Relaxed crystal structures

NbO2Cl (I4), no spin, relaxed in r2SCAN+rVV10:
{"group": "I4", "cell": {"a": 12.7, "c": 3.917}, "sites": [["Nb", "8c", 0.196, 0.0628, 0.04], ["O", "8c", 0.2006, 0.0591, 0.4988], ["O", "8c", 0.081, 0.1525, -0.0086], ["Cl", "8c", 0.3636, 0.1344, -0.0139]]}

NbNCl2 (P21/m), relaxed in r2SCAN+rVV10:
{"group": "P2_1/m", "cell": {"a": 6.57, "b": 3.908, "c": 7.669, "beta": 103.49}, "sites": [["Nb", "2e", 0.0437, 0.25, 0.3604], ["N", "2e", 0.9252, 0.25, 0.5751], ["Cl", "2e", 0.3768, 0.25, 0.3087], ["Cl", "2e", 0.7917, 0.25, 0.101]]}

NbCl (P63/m), relaxed in r2SCAN+rVV10:
{"group": "P6_3/m", "cell": {"a": 8.236, "c": 4.647}, "sites": [["Nb", "6h", 0.16, 0.2068, 0.25], ["Cl", "6h", 0.4063, 0.0917, 0.25]]}

NbO2Cl (Pnma), relaxed in r2SCAN+rVV10:
{"group": "Pbnm", "cell": {"a": 3.961, "b": 19.296, "c": 3.815}, "sites": [["Nb", "4c", 0.0729, 0.0689, 0.25], ["O", "4c", -0.0079, 0.9568, 0.25], ["O", "4c", 0.5193, 0.0664, 0.25], ["Cl", "4c", 0.0066, 0.1868, 0.25]]}

Nb3O5Cl5 (P1), no spin, relaxed in r2SCAN+rVV10:
{"group": "P1", "cell": {"a": 8.003, "b": 9.074, "c": 3.815, "alpha": 102.24, "beta": 90.31, "gamma": 72.25}, "sites": [["Nb", "1a", 0.969, 0.226, 0.04], ["Nb", "1a", 0.2213, 0.7621, -0.1298], ["Nb", "1a", 0.8172, 0.8958, 0.9475], ["O", "1a", 0.0227, -0.017, -0.0412], ["O", "1a", 0.9531, 0.2118, 0.563], ["O", "1a", 0.2467, 0.7948, 0.3653], ["O", "1a", 0.7999, 0.8928, 0.4204], ["O", "1a", 0.017, 0.7036, 0.8311], ["Cl", "1a", 0.2502, 0.231, 0.0818], ["Cl", "1a", 0.6628, 0.1824, 1.057], ["Cl", "1a", 0.8146, 0.4926, 0.2135], ["Cl", "1a", 0.41, 0.5078, -0.2847], ["Cl", "1a", 0.5361, 0.8452, 0.8792]]}
